Relaxed surfaces of MgHg7Te8 (F-43m)

Miller indices refer to the conventional cell with roughly a = 13.0 Å. A slab's termination, or an adsorbate's site, needn't be the most stable one. Unless it was free, the lattice is the bulk crystal's, which may come from another functional.

A (100) slab (14 Hg, 2 Mg and 16 Te atoms), relaxed in r2SCAN+rVV10:
32
Lattice="9.2154 0 0 0 9.2154 0 0 0 27.3525" pbc="T T F"
Hg 6.926 2.298 8.601
Hg 2.289 6.917 8.601
Te 2.313 4.28 8.684
Te 6.903 4.936 8.684
Te 2.285 0.334 8.768
Te 6.93 8.881 8.768
Mg 0 0 10.418
Hg 0 4.608 10.367
Hg 4.608 4.608 10.392
Hg 4.608 0 10.457
Te 9.076 2.295 12.022
Te 0.139 6.92 12.022
Te 4.705 2.324 12.08
Te 4.51 6.891 12.08
Hg 2.262 2.313 13.428
Hg 6.953 6.902 13.428
Hg 6.921 2.346 13.925
Hg 2.295 6.87 13.925
Te 2.284 0.097 15.273
Te 2.313 4.468 15.33
Te 6.903 4.747 15.33
Te 6.932 9.118 15.273
Hg 4.608 0 16.896
Mg 4.608 4.608 16.935
Hg 0 0 16.961
Hg 0 4.608 16.985
Te 4.942 2.322 18.585
Te 4.274 6.893 18.585
Te 8.887 2.295 18.669
Te 0.328 6.92 18.669
Hg 2.31 2.319 18.751
Hg 6.906 6.897 18.751

A (100) slab (14 Hg, 2 Mg and 16 Te atoms), relaxed in r2SCAN+rVV10 with the first 16 atoms held:
32
Lattice="9.2154 0 0 0 9.2154 0 0 0 28.972" pbc="T T F"
Hg 2.299 2.309 12.031
Hg 6.916 2.309 12.031
Hg 2.299 6.907 12.031
Hg 6.916 6.907 12.031
Te 2.303 0 13.66
Te 6.912 0 13.66
Te 2.327 4.608 13.676
Te 6.888 4.608 13.676
Hg 0 0 15.289
Hg 4.608 0 15.296
Hg 0 4.608 15.282
Mg 4.608 4.608 15.289
Te 0 2.303 16.918
Te 4.608 2.327 16.902
Te 0 6.912 16.918
Te 4.608 6.888 16.902
Te 2 0 7.141
Te 7.215 0 7.141
Hg 4.608 0 7.568
Mg 0 0 9.134
Hg 4.608 4.608 10.214
Te 4.608 1.978 10.419
Te 4.608 7.238 10.419
Te 0 2.465 10.469
Te 0 6.75 10.469
Hg 2.299 2.962 18.317
Hg 6.916 2.962 18.317
Hg 2.299 6.254 18.317
Hg 6.916 6.254 18.317
Te 2.858 4.608 20.523
Te 6.358 4.608 20.523
Hg 0 4.608 20.717

A (110) slab (21 Hg, 3 Mg and 24 Te atoms), relaxed in r2SCAN+rVV10 with the first 16 atoms held:
48
Lattice="9.2154 0 0 0 13.0325 0 0 0 25.8624" pbc="T T F"
Hg 2.309 3.258 11.796
Hg 6.907 3.258 11.796
Te 0 4.888 11.791
Te 4.608 4.904 11.768
Hg 2.299 9.774 11.786
Hg 6.916 9.774 11.786
Te 0 11.42 11.814
Te 4.608 11.404 11.79
Mg 0 0 14.095
Hg 4.608 0.007 14.095
Te 2.281 1.613 14.095
Te 6.935 1.613 14.095
Hg 0 6.516 14.095
Hg 4.608 6.509 14.095
Te 2.303 8.145 14.095
Te 6.912 8.145 14.095
Te 0 4.96 6.936
Te 4.608 11.471 6.949
Te 4.608 5.031 7.03
Te 0 11.479 6.959
Hg 2.312 3.697 7.816
Hg 6.903 3.697 7.816
Hg 2.302 10.179 7.789
Hg 6.913 10.179 7.789
Hg 0 6.356 9.348
Mg 4.608 6.457 9.413
Hg 0 12.898 9.364
Hg 4.608 12.895 9.354
Te 2.306 1.539 9.546
Te 6.91 1.539 9.546
Te 2.306 8.044 9.55
Te 6.91 8.044 9.55
Te 0 4.8 16.34
Te 0 11.335 16.304
Te 4.608 11.322 16.339
Te 4.608 4.814 16.365
Hg 2.306 3.121 16.518
Hg 6.91 3.121 16.518
Hg 2.3 9.643 16.536
Hg 6.915 9.643 16.536
Hg 0 0.416 18.089
Hg 4.608 0.415 18.102
Hg 0 6.934 18.106
Mg 4.608 6.952 18.076
Te 2.304 1.716 18.937
Te 6.911 1.716 18.937
Te 2.319 8.221 18.934
Te 6.896 8.221 18.934

A (331) slab (28 Hg, 4 Mg and 32 Te atoms), relaxed in r2SCAN+rVV10 with the first 24 atoms held:
64
Lattice="9.2154 0 0 4.6077 20.0845 0 0 0 25.1635" pbc="T T F"
Hg 4.608 1.057 10.524
Hg 9.215 1.05 10.526
Hg 6.916 11.098 10.52
Hg 11.514 11.098 10.52
Te 9.215 6.343 11.646
Te 4.608 6.353 11.619
Te 6.935 16.369 11.649
Te 11.496 16.369 11.649
Hg 2.309 4.758 12.024
Hg 6.907 4.758 12.024
Hg 4.608 14.806 12.018
Mg 9.215 14.799 12.019
Te 4.608 0 13.14
Te 2.303 10.042 13.14
Te 6.912 10.042 13.14
Te 9.215 0.021 13.159
Hg 4.608 8.45 13.516
Hg 9.215 8.457 13.514
Hg 6.907 18.498 13.509
Hg 11.524 18.498 13.509
Te 2.281 3.684 14.639
Te 6.935 3.684 14.639
Te 4.608 13.742 14.636
Te 9.215 13.753 14.609
Te 9.215 5.521 7.059
Te 4.608 5.586 7.113
Te 6.915 15.561 7.08
Te 11.516 15.561 7.08
Hg 2.304 4.505 8.12
Hg 6.912 4.505 8.12
Hg 4.608 14.519 8.11
Hg 9.215 14.512 8.126
Te 4.608 19.241 8.521
Te 2.351 9.162 8.565
Te 6.865 9.162 8.565
Te 9.215 19.216 8.555
Hg 9.215 7.716 8.904
Mg 4.608 7.624 9.045
Hg 6.896 17.713 8.969
Hg 11.535 17.713 8.969
Te 2.305 2.656 10.23
Te 6.91 2.656 10.23
Te 4.608 12.698 10.238
Te 9.215 12.715 10.278
Mg 9.215 2.104 15.042
Hg 4.608 2.003 15.087
Hg 6.911 12.071 15.07
Hg 11.52 12.071 15.07
Hg 2.155 6.077 15.878
Hg 7.06 6.077 15.878
Hg 4.608 16.122 15.898
Hg 9.215 16.144 15.868
Te 4.608 7.405 16.281
Te 6.91 17.605 16.349
Te 11.521 17.605 16.349
Te 9.215 7.687 16.396
Mg 4.608 9.961 17.226
Hg 2.311 0.097 17.402
Hg 6.904 0.097 17.402
Hg 9.215 10.353 17.544
Te 9.215 1.523 17.784
Te 4.608 1.511 17.892
Te 6.78 11.498 17.866
Te 11.651 11.498 17.866

A (210) slab (28 Hg, 4 Mg and 32 Te atoms), relaxed in r2SCAN+rVV10 with the first 20 atoms held:
64
Lattice="13.0325 0 0 -6.5163 14.5708 0 0 0 25.9773" pbc="T T F"
Te 1.613 0.721 11.509
Te 8.145 0.728 11.531
Te -1.629 8.013 11.532
Te 4.904 7.992 11.539
Hg 0 5.828 12.26
Mg 6.516 5.828 12.26
Hg -3.258 13.12 12.263
Hg 3.258 13.108 12.257
Te -1.629 3.643 12.988
Te 4.904 3.665 12.981
Te -4.888 10.928 12.989
Te 1.613 10.935 13.01
Hg 0.007 1.457 13.717
Hg 6.509 1.457 13.717
Hg -3.258 8.739 13.723
Hg 3.258 8.746 13.711
Te 8.129 6.55 14.424
Te 1.629 6.557 14.445
Te 4.888 13.842 14.446
Te -1.613 13.82 14.453
Te 5.183 6.862 6.907
Te -4.693 14.318 7.103
Hg 5.72 4.6 8.239
Hg -4.231 11.946 8.182
Te 7.895 9.381 8.308
Te 4.623 2.112 8.389
Te 11.172 2.113 8.4
Te 1.408 9.446 8.425
Hg 3.599 7.676 8.919
Hg 3.291 11.164 9.042
Mg 0.103 0.201 9.117
Hg 0.044 3.8 9.06
Hg 9.254 7.548 9.843
Hg 5.968 0.233 9.871
Te -1.763 12.308 9.981
Te 8.042 5.049 10.053
Te 1.885 5.337 10.158
Te 5.202 12.526 10.242
Hg 3.287 2.875 10.747
Hg 9.822 2.94 10.759
Hg 6.702 10.012 10.753
Hg 0.012 10.275 10.79
Hg 6.432 11.576 15.146
Hg 9.84 4.334 15.242
Hg 3.407 4.537 15.187
Mg -0.018 11.585 15.161
Te 8.423 1.846 15.806
Te -1.34 9.173 15.816
Te 1.64 2.332 15.905
Hg 5.98 7.246 16.058
Te 4.652 9.628 16.051
Hg -3.825 14.353 16.092
Hg 6.612 3.478 16.847
Hg -3.259 10.753 16.805
Hg 0.344 6.48 17.066
Hg 3.646 13.822 17.114
Mg -0.648 2.427 17.515
Te 1.242 12.471 17.476
Te -1.848 4.914 17.607
Te 4.761 5.228 17.594
Te -5.165 12.46 17.563
Hg 1.907 9.929 17.987
Te 11.901 0.204 18.921
Te 2.096 7.469 18.907
